Relaxed point defects in Tl2HfO3 (P21/m)

Each is one defect in a periodic cell, named by the atoms that it adds and removes. Nearby atoms may have rearranged, and its site needn't be the most stable one. Unless it was free, the lattice is the bulk crystal's, which may come from another functional.

One interstitial Mg atom (Hf8MgO24Tl16, charge +2), relaxed in HSE06:
49
Lattice="7.3871 -6.5548 0.307 -7.3871 -6.5548 -0.307 -5.4704 0 -8.958" pbc="T T T"
Tl -7.178 -10.666 -9.019
Tl -7.217 -7.384 -9.006
O -4.527 -10.69 -7.16
O -4.526 -7.36 -7.167
O -9.358 -5.658 -7.201
O -4.308 -4.06 -7.075
O -4.296 -0.864 -7.093
O -1.978 -5.818 -6.893
O -1.835 -2.464 -6.852
O -2.032 -9.014 -6.825
Hf -9.977 -7.334 -6.263
Mg -4.965 -2.455 -6.292
Tl -6.104 -9.02 -6.1
Tl -5.968 -5.633 -6.084
Hf -2.599 -4.14 -5.953
Hf -2.968 -10.691 -5.921
Hf -2.976 -7.341 -5.919
Tl 1.409 -5.853 -5.768
Tl -0.21 -9.007 -5.462
O -3.644 -2.454 -4.868
O -3.661 -12.313 -4.823
O -3.786 -9.019 -4.816
O -3.671 -5.719 -4.822
O -9.025 -7.365 -4.455
O -1.653 -10.55 -4.233
O -1.668 -7.463 -4.228
O -1.645 -4.104 -4.144
Tl -6.787 -7.376 -3.233
Hf -2.593 -12.308 -3.028
Hf -2.631 -9.014 -3.03
Hf -2.6 -5.72 -3.026
Hf -2.596 -2.456 -3.049
Tl 0.593 -4.09 -2.898
Tl 0.718 -10.665 -2.737
Tl 0.653 -7.343 -2.725
O -3.416 -10.665 -2.139
O -3.416 -7.363 -2.128
O -3.403 -4.097 -2.117
O -0.945 -12.27 -1.865
O -0.961 -2.457 -1.862
O -0.987 -9.006 -1.839
O 3.997 -7.365 -1.805
O -0.968 -5.739 -1.85
Tl -5.517 -5.754 -0.259
Tl 2.188 -2.448 -0.151
Tl -1.775 -4.122 -0.081
Tl 1.893 -8.994 0.041
Tl 1.932 -5.692 0.043
Tl 5.693 -7.386 0.207

One interstitial Mg atom (Hf8MgO24Tl16, charge +1, atomic moments summing to 0.4 μB), relaxed in HSE06:
49
Lattice="7.3871 -6.5548 0.307 -7.3871 -6.5548 -0.307 -5.4704 0 -8.958" pbc="T T T"
Tl -7.22 -7.353 -9.002
Tl -7.406 -4.083 -8.99
O -4.5 -7.37 -7.163
O -9.36 -5.65 -7.186
O -4.542 -10.698 -7.14
O -4.244 -4.056 -7.113
O -4.292 -0.865 -7.093
O -1.93 -5.826 -6.87
O -1.802 -2.452 -6.834
O -1.994 -9.026 -6.748
Hf -9.976 -7.332 -6.266
Mg -4.952 -2.476 -6.328
Tl -5.986 -5.624 -6.185
Tl -6.094 -9.012 -6.108
Hf -2.564 -4.144 -5.962
Hf -2.981 -10.688 -5.912
Hf -2.959 -7.339 -5.922
Tl 1.395 -5.859 -5.737
Tl -0.18 -9.054 -5.381
O -3.668 -5.705 -4.852
O -3.64 -2.454 -4.89
O -3.672 -12.32 -4.822
O -3.805 -9.013 -4.81
O -9.014 -7.358 -4.468
O -1.686 -10.564 -4.214
O -1.686 -7.457 -4.206
O -1.626 -4.106 -4.149
Tl -6.78 -7.367 -3.273
Hf -2.589 -2.454 -3.072
Hf -2.592 -12.298 -3.033
Hf -2.666 -9.009 -3.027
Hf -2.627 -5.72 -3.047
Tl 0.584 -4.093 -2.815
Tl 0.614 -7.342 -2.686
Tl 0.779 -10.649 -2.65
O -3.464 -7.352 -2.156
O -3.46 -4.087 -2.205
O -3.434 -10.672 -2.138
O -0.952 -12.282 -1.866
O 3.98 -7.368 -1.858
O -0.968 -2.447 -1.876
O -1.034 -8.984 -1.836
O -1.028 -5.734 -1.839
Tl -5.598 -5.749 -0.245
Tl -1.666 -10.655 -0.071
Tl 2.24 -2.462 -0.145
Tl 2.116 -9.003 -0.024
Tl 1.922 -5.748 0.026
Tl 5.711 -7.412 0.214

One interstitial Mg atom (Hf8MgO24Tl16), loosely relaxed in HSE06:
49
Lattice="7.3871 -6.5548 0.307 -7.3871 -6.5548 -0.307 -5.4704 0 -8.958" pbc="T T T"
Tl -11.495 -5.661 -9.181
Tl -7.359 -10.625 -9.027
Tl -7.415 -4.232 -8.953
Tl -4.148 -2.552 -8.837
Mg -8.835 -7.352 -8.667
Tl 0.018 -7.392 -8.718
O -9.538 -5.901 -7.335
O -4.484 -10.637 -7.112
O -4.452 -4.152 -7.094
O -4.716 -0.793 -7.055
O -4.386 -7.393 -7.02
O -2.126 -2.278 -7.036
O -1.938 -9.031 -6.753
O -1.925 -5.724 -6.754
Tl -5.987 -5.761 -6.154
Tl -6.345 -2.472 -6.193
Tl -5.957 -8.973 -6.055
Hf -2.843 -10.659 -5.937
Hf -2.781 -7.369 -5.874
Hf -2.838 -4.102 -5.928
Hf -3.076 -0.832 -5.856
Tl 1.2 -5.651 -5.699
O -3.8 -12.261 -4.836
O -3.727 -9.068 -4.788
O -3.723 -5.702 -4.795
O -3.782 -2.497 -4.844
O -1.76 -10.698 -4.168
O -1.82 -0.82 -4.174
O -1.762 -4.065 -4.138
O -1.817 -7.382 -4.031
Tl -6.897 -7.394 -3.204
Hf -2.667 -12.293 -3.053
Tl 0.503 -10.717 -2.999
Hf -2.675 -9.017 -2.976
Hf -2.679 -5.729 -2.981
Hf -2.686 -2.472 -3.04
Tl 0.76 -7.463 -2.909
Tl 0.501 -4.068 -2.871
O -3.494 -10.666 -2.108
O -3.526 -4.095 -2.106
O -1.059 -12.312 -1.868
O -0.982 -9.165 -1.927
O -1.002 -5.597 -1.93
O -3.396 -7.388 -1.807
O 3.829 -7.374 -1.843
O -1.088 -2.427 -1.836
Tl -0.583 -7.337 -0.225
Tl 2.213 -5.687 -0.077
Tl 2.124 -9.029 -0.034

One interstitial N atom (Hf8NO24Tl16, charge -3), loosely relaxed in r2SCAN+rVV10:
49
Lattice="7.3871 -6.5548 0.307 -7.3871 -6.5548 -0.307 -5.4704 0 -8.958" pbc="T T T"
Tl -7.31 -10.602 -8.941
Tl -3.551 -9.005 -8.861
Tl -7.432 -7.5 -8.907
Tl -7.415 -4.503 -8.825
Tl 0.036 -7.04 -8.536
N -6.695 -2.501 -8.323
O -4.503 -10.669 -7.119
O -4.496 -7.372 -7.11
O -9.451 -5.723 -7.142
O -4.431 -4.167 -7.053
O -4.479 -0.794 -7.064
O -2.081 -9.017 -6.811
O -2.017 -5.762 -6.816
O -1.958 -2.451 -6.794
Tl -6.11 -9.042 -6.135
Tl -6.013 -5.699 -6.112
Hf -2.884 -10.662 -5.88
Hf -2.874 -7.363 -5.874
Hf -2.802 -4.066 -5.899
Hf -2.828 -0.858 -5.9
Tl 0.96 -9.015 -5.762
Tl 1.363 -5.814 -5.74
O -3.774 -9.01 -4.751
O -3.731 -5.735 -4.752
O -3.641 -2.456 -4.751
O -3.74 -12.281 -4.748
O -9.028 -7.302 -4.509
O -1.689 -10.623 -4.19
O -1.682 -7.388 -4.179
O -1.64 -4.142 -4.184
Tl -6.639 -7.321 -3.287
Hf -2.492 -12.282 -3.032
Hf -2.564 -9.004 -3.018
Hf -2.507 -5.719 -3.022
Hf -2.478 -2.443 -3.018
Tl 0.732 -4.138 -2.942
Tl 0.79 -10.585 -2.806
Tl 0.744 -7.399 -2.824
O -0.703 -2.422 -2.19
O -3.328 -10.659 -2.068
O -3.348 -7.351 -2.079
O -3.283 -4.066 -2.054
O -0.783 -12.237 -1.976
O -0.815 -5.729 -1.971
O -0.88 -8.983 -1.929
O 4.099 -7.368 -1.766
Tl -5.52 -5.847 -0.255
Tl 1.945 -5.638 0.044
Tl 1.037 -2.485 0.022

One interstitial N atom (Hf8NO24Tl16, charge -1), loosely relaxed in r2SCAN+rVV10:
49
Lattice="7.3871 -6.5548 0.307 -7.3871 -6.5548 -0.307 -5.4704 0 -8.958" pbc="T T T"
Tl -11.157 -5.797 -9.165
Tl -7.342 -4.117 -8.97
Tl -7.403 -10.641 -8.926
Tl -7.441 -7.407 -8.902
Tl -3.78 -5.675 -8.854
Tl 0.031 -7.377 -8.661
N -2.286 -2.449 -7.347
O -9.359 -5.742 -7.187
O -4.418 -10.654 -7.141
O -4.416 -7.372 -7.145
O -4.539 -4.185 -7.068
O -4.535 -0.738 -7.078
O -1.971 -9.013 -6.888
O -1.974 -5.731 -6.885
O -1.309 -2.46 -6.215
Tl -5.944 -2.464 -6.146
Tl -5.969 -9.017 -6.014
Tl -6.001 -5.758 -6.035
Hf -2.787 -4.061 -5.985
Hf -2.785 -0.857 -5.979
Hf -2.786 -10.659 -5.946
Hf -2.784 -7.367 -5.94
Tl 1.382 -5.724 -5.734
O -3.755 -5.755 -4.851
O -3.75 -2.457 -4.867
O -3.76 -12.272 -4.849
O -3.699 -9.012 -4.845
O -1.754 -10.664 -4.116
O -1.751 -7.352 -4.113
O -1.836 -4.133 -4.068
O -1.825 -0.777 -4.071
Tl -7.01 -7.36 -3.225
Hf -2.655 -9.004 -3.049
Hf -2.778 -5.725 -3.013
Hf -2.78 -2.45 -3.024
Tl 0.469 -10.663 -2.859
Tl 0.369 -4.119 -2.945
Tl 0.475 -7.355 -2.844
Hf 4.614 -5.736 -2.713
O -3.556 -10.596 -2.083
O -3.585 -7.425 -2.106
O -3.603 -4.089 -2.079
O -1.137 -12.277 -1.808
O -1.051 -9.007 -1.817
O 3.788 -7.365 -1.772
O -1.145 -5.746 -1.806
O -1.144 -2.459 -1.833
Tl 1.965 -2.481 -0.434
Tl 1.798 -9.009 0.014

One interstitial N atom (Hf8NO24Tl16, charge +1), loosely relaxed in r2SCAN+rVV10:
49
Lattice="7.3871 -6.5548 0.307 -7.3871 -6.5548 -0.307 -5.4704 0 -8.958" pbc="T T T"
Tl -11.003 -5.762 -9.101
Tl -7.392 -10.675 -8.942
Tl -3.658 -5.748 -8.881
Tl -7.33 -4.127 -8.938
Tl -7.168 -7.389 -8.77
Tl 0.069 -7.393 -8.604
O -4.349 -10.75 -7.235
O -9.307 -5.757 -7.201
O -4.373 -0.799 -7.165
O -4.447 -7.383 -7.074
O -4.452 -4.113 -7.067
O -1.954 -9.003 -6.86
O -1.984 -5.757 -6.828
O -1.938 -2.503 -6.84
Tl -5.965 -9.081 -6.067
Hf -2.734 -10.676 -5.964
Tl -5.964 -5.758 -5.952
Tl -5.983 -2.462 -6.041
Hf -2.8 -7.382 -5.89
Hf -2.801 -4.118 -5.896
Hf -2.729 -0.85 -5.929
Tl 1.441 -5.767 -5.686
O -3.742 -9.104 -4.867
O -3.675 -12.296 -4.848
O -3.769 -5.735 -4.796
O -3.72 -2.427 -4.833
O -1.68 -10.639 -4.135
O -1.791 -4.13 -4.051
O -1.694 -0.823 -4.118
O -1.827 -7.394 -4.041
Hf -2.639 -9.17 -3.104
Tl -6.914 -7.395 -3.085
Hf -2.672 -12.341 -3.008
Hf -2.687 -2.443 -3.007
Hf -2.78 -5.665 -2.947
Tl 0.402 -7.376 -2.84
Tl 0.485 -4.121 -2.814
Tl 0.571 -10.642 -2.747
O -3.912 -7.483 -2.359
O -3.511 -10.704 -2.117
O -3.583 -3.985 -2.073
O -1.032 -12.28 -1.808
O 3.888 -7.364 -1.758
O -1.129 -5.772 -1.791
O -1.06 -2.464 -1.785
O -1.18 -8.955 -1.734
N -3.736 -6.804 -1.213
Tl 1.911 -8.974 -0.003
Tl 1.825 -2.517 0.062

One interstitial N atom (Hf8NO24Tl16, charge +3), loosely relaxed in r2SCAN+rVV10:
49
Lattice="7.3871 -6.5548 0.307 -7.3871 -6.5548 -0.307 -5.4704 0 -8.958" pbc="T T T"
Tl -7.133 -10.648 -9.008
Tl -7.165 -7.386 -8.981
Tl -7.314 -4.154 -8.984
Tl -3.741 -8.991 -8.879
Tl 0.195 -7.358 -8.712
N -5.103 -2.458 -7.321
O -4.585 -10.73 -7.187
O -4.612 -7.324 -7.16
O -9.503 -5.79 -7.239
O -4.491 -3.552 -7.057
O -4.488 -1.372 -7.05
O -2.098 -9.015 -6.886
O -2.117 -5.699 -6.927
O -1.855 -2.464 -6.804
Hf -2.991 -10.716 -5.979
Tl -6.129 -9.026 -6.02
Hf -2.996 -7.323 -5.977
Tl -6.081 -5.671 -6.017
Hf -2.65 -4.048 -5.82
Hf -2.647 -0.879 -5.819
Tl 1.253 -5.796 -5.733
Tl -0.012 -9.031 -5.587
O -3.742 -12.373 -4.851
O -3.803 -9.023 -4.862
O -3.762 -5.656 -4.853
O -3.606 -2.461 -4.768
O -1.723 -10.638 -4.258
O -1.741 -7.373 -4.247
O -1.649 -4.123 -4.105
O -1.633 -0.799 -4.112
Tl -6.817 -7.381 -3.17
Hf -2.58 -9.01 -3.133
Hf -2.601 -12.265 -3.048
Hf -2.645 -5.755 -3.032
Hf -2.688 -2.451 -2.933
Tl 0.733 -10.639 -2.799
Tl 0.635 -7.337 -2.8
Tl 0.524 -4.083 -2.833
O -3.44 -10.621 -2.154
O -3.457 -7.413 -2.148
O -3.481 -4.13 -2.075
O -0.966 -12.253 -1.866
O -0.958 -9.004 -1.92
O 3.934 -7.311 -1.764
O -1.026 -5.754 -1.841
O -1.014 -2.454 -1.793
Tl -4.876 -9.019 -0.776
Tl -5.396 -5.724 -0.389
Tl 2.147 -5.754 -0.16

One interstitial N atom (Hf8NO24Tl16, charge -2, atomic moments summing to 0.8 μB), loosely relaxed in r2SCAN+rVV10:
49
Lattice="7.3871 -6.5548 0.307 -7.3871 -6.5548 -0.307 -5.4704 0 -8.958" pbc="T T T"
Tl -7.39 -10.636 -8.873
Tl -7.223 -7.344 -8.933
Tl -3.792 -5.756 -8.852
Tl -7.336 -4.098 -8.931
Tl -3.688 -8.974 -8.832
Tl 0.026 -7.378 -8.646
O -9.352 -5.528 -7.304
O -4.452 -4.119 -7.163
O -4.113 -0.804 -7.205
O -4.438 -10.614 -7.139
O -4.517 -7.378 -7.054
O -2.004 -2.672 -7.034
O -2.02 -5.791 -6.869
O -2 -8.965 -6.847
N -7.562 -7.405 -6.617
Hf -9.738 -7.376 -6.335
Tl -5.819 -2.404 -6.056
Tl -6.232 -9.138 -5.951
Hf -2.807 -10.615 -5.915
Hf -2.899 -7.374 -5.886
Tl -6.323 -5.574 -5.892
Hf -2.826 -4.136 -5.941
Tl 1.591 -5.81 -5.749
O -3.599 -12.325 -4.875
O -3.593 -2.425 -4.885
O -3.74 -9.009 -4.768
O -3.744 -5.741 -4.772
O -1.719 -10.627 -4.093
O -1.731 -7.374 -4.087
O -1.713 -4.125 -4.129
O -1.669 -0.807 -4.056
Tl -6.829 -7.385 -3.115
Hf -2.662 -12.289 -3.015
Hf -2.678 -9.008 -2.987
Hf -2.668 -5.739 -3.003
Hf -2.64 -2.452 -3.039
Tl 0.509 -7.412 -2.875
Tl 0.571 -4.152 -2.851
Tl 0.568 -10.662 -2.689
O -3.5 -10.664 -2.072
O -3.52 -7.366 -2.086
O -3.462 -4.074 -2.075
O -1.057 -12.306 -1.774
O -1.058 -9.012 -1.763
O 3.898 -7.382 -1.786
O -1.021 -5.721 -1.797
O -1.006 -2.461 -1.844
Tl -5.532 -5.708 -0.256
Tl 1.842 -2.466 0.034

One interstitial N atom (Hf8NO24Tl16, atomic moments summing to 0.8 μB), loosely relaxed in r2SCAN+rVV10:
49
Lattice="7.3871 -6.5548 0.307 -7.3871 -6.5548 -0.307 -5.4704 0 -8.958" pbc="T T T"
Tl -7.358 -10.685 -8.952
Tl -7.383 -4.147 -8.952
Tl -3.649 -5.732 -8.876
Tl -7.199 -7.4 -8.747
Tl 0.087 -7.41 -8.645
O -9.351 -5.748 -7.188
O -4.435 -10.66 -7.115
O -4.413 -7.374 -7.066
O -4.418 -4.118 -7.082
O -4.413 -0.838 -7.121
O -1.96 -9.014 -6.857
O -1.956 -5.75 -6.822
O -1.934 -2.486 -6.829
Tl -5.969 -2.476 -6.062
Hf -2.779 -10.676 -5.963
Tl -5.959 -9.035 -6.012
Tl -5.95 -5.741 -5.984
Hf -2.771 -7.378 -5.88
Hf -2.782 -4.117 -5.886
Hf -2.763 -0.835 -5.937
Tl 1.417 -5.757 -5.702
O -3.715 -12.298 -4.833
O -3.724 -9.059 -4.837
O -3.738 -5.74 -4.787
O -3.73 -2.457 -4.822
O -1.702 -10.664 -4.135
O -1.761 -7.399 -4.052
O -1.769 -4.121 -4.05
O -1.73 -0.823 -4.119
Tl -6.899 -7.394 -3.164
Hf -2.624 -9.158 -3.089
Hf -2.691 -2.459 -3.006
Hf -2.746 -5.712 -2.921
Tl 0.549 -10.651 -2.794
Tl 0.446 -7.382 -2.834
Tl 0.49 -4.115 -2.809
Hf 4.694 -5.789 -2.705
O -3.855 -7.524 -2.382
O -3.504 -10.696 -2.102
O -3.564 -4.014 -2.069
O -1.056 -12.288 -1.823
O 3.878 -7.376 -1.756
O -1.065 -5.759 -1.804
O -1.057 -2.46 -1.791
O -1.14 -8.971 -1.736
N -3.661 -6.82 -1.205
Tl -5.752 -5.74 -0.265
Tl 1.874 -8.99 0.038
Tl 1.878 -2.467 0.044

One interstitial N atom (Hf8NO24Tl16, charge +2, atomic moments summing to 0.8 μB), loosely relaxed in r2SCAN+rVV10:
49
Lattice="7.3871 -6.5548 0.307 -7.3871 -6.5548 -0.307 -5.4704 0 -8.958" pbc="T T T"
Tl -7.185 -10.655 -8.995
Tl -7.234 -7.388 -8.975
Tl -7.286 -4.134 -8.988
Tl 0.233 -7.371 -8.711
N -5.079 -2.462 -7.414
O -4.556 -10.727 -7.175
O -4.544 -7.316 -7.175
O -9.497 -5.783 -7.232
O -4.417 -3.608 -7.079
O -4.4 -1.319 -7.122
O -2.052 -9.019 -6.869
O -2.092 -5.7 -6.91
O -1.809 -2.465 -6.741
Tl -6.096 -9.016 -6.065
Tl -6.012 -5.63 -6.068
Hf -2.948 -10.707 -5.965
Hf -2.943 -7.332 -5.961
Hf -2.704 -4.036 -5.848
Hf -2.701 -0.888 -5.848
Tl 1.333 -5.86 -5.745
Tl 0.144 -9.037 -5.588
O -3.782 -9.015 -4.855
O -3.757 -12.349 -4.842
O -3.77 -5.686 -4.842
O -3.641 -2.452 -4.756
O -1.731 -10.65 -4.229
O -1.737 -7.361 -4.209
O -1.695 -4.118 -4.099
O -1.676 -0.799 -4.109
Tl -6.856 -7.373 -3.233
Hf -2.584 -9.011 -3.112
Hf -2.631 -12.272 -3.041
Hf -2.672 -5.74 -3.025
Tl 0.488 -4.084 -2.892
Hf -2.701 -2.446 -2.948
Tl 0.706 -10.653 -2.784
Tl 0.594 -7.328 -2.778
O -3.451 -10.619 -2.14
O -3.464 -7.412 -2.13
O -3.499 -4.116 -2.066
O -0.988 -12.261 -1.861
O -0.967 -9.01 -1.889
O 3.916 -7.32 -1.754
O -1.043 -5.738 -1.832
O -1.013 -2.451 -1.812
Tl 2.365 -2.474 -0.494
Tl -5.475 -5.762 -0.343
Tl 2.071 -5.727 -0.082
Tl 1.802 -9.003 0.058

One interstitial N atom (Hf8NO24Tl16, charge +3), loosely relaxed in HSE06:
49
Lattice="7.3871 -6.5548 0.307 -7.3871 -6.5548 -0.307 -5.4704 0 -8.958" pbc="T T T"
Tl -7.161 -7.396 -9.004
Tl -7.32 -4.162 -9.006
Tl -3.73 -8.984 -8.849
N -5.075 -2.46 -7.323
O -4.59 -10.734 -7.173
O -9.535 -5.791 -7.236
O -4.623 -7.329 -7.138
O -4.479 -3.538 -7.064
O -4.477 -1.383 -7.054
O -2.113 -9.014 -6.876
O -2.148 -5.696 -6.923
O -1.84 -2.462 -6.761
Hf -3.005 -10.72 -5.959
Tl -6.125 -9.032 -6.013
Hf -3.01 -7.32 -5.959
Tl -6.095 -5.68 -6.011
Hf -2.645 -4.039 -5.811
Hf -2.646 -0.882 -5.81
Tl 1.225 -5.794 -5.734
Tl -0.031 -9.035 -5.613
O -3.803 -9.022 -4.857
O -3.74 -12.376 -4.84
O -3.76 -5.651 -4.845
O -3.597 -2.462 -4.76
O -9.02 -7.346 -4.415
O -1.731 -10.646 -4.263
O -1.753 -7.365 -4.253
O -1.645 -4.132 -4.104
Hf -2.548 -9.015 -3.154
Tl -6.838 -7.368 -3.172
Hf -2.601 -12.259 -3.051
Hf -2.641 -5.76 -3.037
Hf -2.675 -2.452 -2.936
Tl 0.755 -10.632 -2.798
Tl 0.656 -7.34 -2.797
Tl 0.505 -4.091 -2.836
O -3.427 -10.605 -2.157
O -3.444 -7.432 -2.157
O -3.458 -4.128 -2.081
O -0.971 -12.246 -1.869
O -0.939 -8.999 -1.939
O 3.96 -7.316 -1.769
O -1.029 -5.76 -1.845
O -1.004 -2.454 -1.797
Tl -4.892 -9.011 -0.858
Tl -5.42 -5.726 -0.35
Tl -1.655 -10.645 -0.074
Tl 2.13 -5.741 -0.12
Tl 5.671 -7.361 0.224

One interstitial N atom (Hf8NO24Tl16, charge +2, atomic moments summing to 0.8 μB), loosely relaxed in HSE06:
49
Lattice="7.3871 -6.5548 0.307 -7.3871 -6.5548 -0.307 -5.4704 0 -8.958" pbc="T T T"
Tl -7.179 -10.65 -9.014
Tl -7.234 -7.399 -8.987
Tl -7.29 -4.138 -9.006
Tl -3.677 -8.997 -8.867
N -5.063 -2.47 -7.411
O -4.554 -10.731 -7.162
O -4.547 -7.316 -7.163
O -9.513 -5.788 -7.234
O -4.405 -3.612 -7.081
O -4.392 -1.326 -7.114
O -2.068 -9.018 -6.869
O -2.112 -5.69 -6.915
O -1.806 -2.461 -6.718
Tl -6.081 -9.022 -6.067
Tl -6.005 -5.645 -6.055
Hf -2.948 -10.71 -5.955
Hf -2.944 -7.327 -5.956
Hf -2.704 -4.03 -5.842
Hf -2.71 -0.889 -5.844
Tl 1.34 -5.857 -5.743
Tl 0.137 -9.036 -5.615
O -3.777 -9.014 -4.859
O -3.755 -12.352 -4.837
O -3.764 -5.681 -4.839
O -3.634 -2.456 -4.752
O -1.739 -10.654 -4.228
O -1.746 -7.354 -4.218
O -1.692 -4.122 -4.098
O -1.68 -0.793 -4.108
Tl -6.88 -7.362 -3.227
Hf -2.571 -9.01 -3.129
Hf -2.637 -12.27 -3.043
Hf -2.666 -5.745 -3.031
Hf -2.695 -2.447 -2.954
Tl 0.475 -4.095 -2.894
Tl 0.697 -10.644 -2.77
Tl 0.6 -7.331 -2.777
O -3.442 -10.607 -2.143
O -3.454 -7.419 -2.135
O -3.482 -4.117 -2.072
O -0.998 -12.256 -1.862
O -0.965 -8.999 -1.901
O 3.93 -7.327 -1.76
O -1.044 -5.745 -1.833
O -1.011 -2.456 -1.816
Tl 2.364 -2.465 -0.517
Tl -5.473 -5.753 -0.318
Tl 2.057 -5.72 -0.06
Tl 5.702 -7.38 0.229

One interstitial N atom (Hf8NO24Tl16, charge +1), loosely relaxed in HSE06:
49
Lattice="7.3871 -6.5548 0.307 -7.3871 -6.5548 -0.307 -5.4704 0 -8.958" pbc="T T T"
Tl -7.386 -10.675 -8.969
Tl -10.895 -5.772 -9.047
Tl -7.288 -4.122 -8.971
Tl -3.666 -5.756 -8.861
Tl -7.201 -7.384 -8.772
Tl 0.062 -7.386 -8.622
O -4.274 -10.799 -7.309
O -9.279 -5.766 -7.176
O -4.337 -0.784 -7.195
O -4.45 -7.387 -7.053
O -4.451 -4.112 -7.053
O -1.95 -8.999 -6.84
O -1.994 -5.76 -6.814
O -1.94 -2.508 -6.825
Tl -5.97 -9.07 -6.079
Hf -2.711 -10.672 -5.957
Tl -5.97 -2.468 -6.027
Hf -2.804 -7.382 -5.884
Tl -5.949 -5.762 -5.943
Hf -2.802 -4.123 -5.889
Hf -2.723 -0.861 -5.921
Tl 1.471 -5.766 -5.709
O -3.666 -12.293 -4.862
O -3.749 -9.122 -4.884
O -3.769 -5.732 -4.791
O -3.718 -2.422 -4.833
O -1.697 -10.631 -4.125
O -1.701 -0.825 -4.116
O -1.858 -7.402 -4.034
O -1.809 -4.133 -4.047
Hf -2.676 -9.161 -3.095
Tl -6.924 -7.388 -3.079
Hf -2.677 -12.339 -3.017
Hf -2.691 -2.441 -3.007
Hf -2.795 -5.662 -2.933
Tl 0.355 -7.38 -2.839
Tl 0.47 -4.123 -2.841
Tl 0.55 -10.643 -2.744
O -3.922 -7.46 -2.339
O -3.525 -10.715 -2.13
O -3.587 -3.978 -2.075
O -1.044 -12.275 -1.82
O 3.892 -7.363 -1.77
O -1.133 -5.759 -1.803
O -1.064 -2.464 -1.796
O -1.222 -8.949 -1.736
N -3.75 -6.785 -1.188
Tl 1.918 -8.97 0.003
Tl 1.823 -2.527 0.071

One interstitial N atom (Hf8NO24Tl16, atomic moments summing to 0.7 μB), loosely relaxed in HSE06:
49
Lattice="7.3871 -6.5548 0.307 -7.3871 -6.5548 -0.307 -5.4704 0 -8.958" pbc="T T T"
Tl -7.353 -10.694 -8.973
Tl -7.382 -4.152 -8.972
Tl -7.2 -7.399 -8.755
Tl -3.646 -5.736 -8.847
Tl 0.083 -7.407 -8.663
O -9.358 -5.747 -7.179
O -4.431 -10.664 -7.108
O -4.411 -7.374 -7.057
O -4.416 -4.117 -7.072
O -4.411 -0.833 -7.118
O -1.967 -9.014 -6.85
O -1.963 -5.746 -6.81
O -1.943 -2.486 -6.827
Tl -5.957 -2.47 -6.057
Hf -2.777 -10.676 -5.96
Tl -5.945 -9.031 -6.021
Tl -5.937 -5.749 -5.991
Hf -2.772 -7.378 -5.882
Hf -2.782 -4.113 -5.882
Hf -2.763 -0.836 -5.939
Tl 1.423 -5.758 -5.697
O -3.71 -12.301 -4.835
O -3.72 -9.06 -4.84
O -3.732 -5.74 -4.786
O -3.725 -2.455 -4.822
O -1.707 -10.667 -4.133
O -1.776 -7.399 -4.051
O -1.774 -4.121 -4.052
O -1.734 -0.824 -4.124
Tl -6.913 -7.398 -3.164
Hf -2.628 -9.163 -3.091
Hf -2.688 -2.458 -3.013
Hf -2.746 -5.704 -2.921
Tl 0.538 -10.656 -2.787
Tl 0.426 -7.386 -2.837
Tl 0.476 -4.109 -2.813
Hf 4.697 -5.794 -2.711
O -3.841 -7.518 -2.385
O -3.497 -10.704 -2.11
O -3.556 -4.009 -2.075
O -1.06 -12.292 -1.833
O 3.885 -7.38 -1.763
O -1.064 -5.755 -1.815
O -1.062 -2.458 -1.796
O -1.152 -8.971 -1.74
N -3.652 -6.813 -1.203
Tl -5.739 -5.739 -0.25
Tl 1.871 -8.988 0.061
Tl 1.875 -2.46 0.064

One interstitial N atom (Hf8NO24Tl16, charge -1), loosely relaxed in HSE06:
49
Lattice="7.3871 -6.5548 0.307 -7.3871 -6.5548 -0.307 -5.4704 0 -8.958" pbc="T T T"
Tl -11.152 -5.783 -9.157
Tl -7.406 -10.641 -8.959
Tl -7.356 -4.112 -9.004
Tl -7.443 -7.414 -8.935
Tl -3.777 -5.681 -8.845
Tl 0.016 -7.387 -8.69
N -2.297 -2.449 -7.342
O -9.367 -5.742 -7.185
O -4.413 -10.655 -7.135
O -4.414 -7.369 -7.143
O -4.527 -4.189 -7.055
O -4.526 -0.726 -7.067
O -1.978 -9.014 -6.877
O -1.98 -5.728 -6.883
O -1.324 -2.458 -6.209
Tl -5.936 -2.457 -6.146
Tl -5.957 -9.015 -6.012
Tl -5.986 -5.76 -6.012
Hf -2.773 -4.064 -5.974
Hf -2.777 -0.854 -5.972
Hf -2.784 -10.661 -5.942
Hf -2.783 -7.364 -5.942
Tl 1.393 -5.719 -5.716
O -3.741 -2.459 -4.872
O -3.753 -12.273 -4.848
O -3.696 -9.012 -4.849
O -3.746 -5.758 -4.849
O -1.761 -10.665 -4.116
O -1.762 -7.354 -4.115
O -1.83 -4.133 -4.069
O -1.83 -0.782 -4.067
Tl -7.019 -7.363 -3.213
Hf -2.663 -9.008 -3.047
Hf -2.773 -5.722 -3.015
Hf -2.774 -2.459 -3.025
Tl 0.452 -10.67 -2.856
Tl 0.36 -4.113 -2.923
Tl 0.456 -7.35 -2.839
Hf 4.615 -5.736 -2.714
O -3.549 -10.602 -2.093
O -3.573 -7.421 -2.117
O -3.602 -4.09 -2.092
O -1.143 -12.285 -1.812
O -1.052 -9.009 -1.83
O 3.793 -7.373 -1.79
O -1.15 -5.74 -1.808
O -1.15 -2.456 -1.837
Tl 1.961 -2.476 -0.425
Tl 1.806 -9.007 0.035
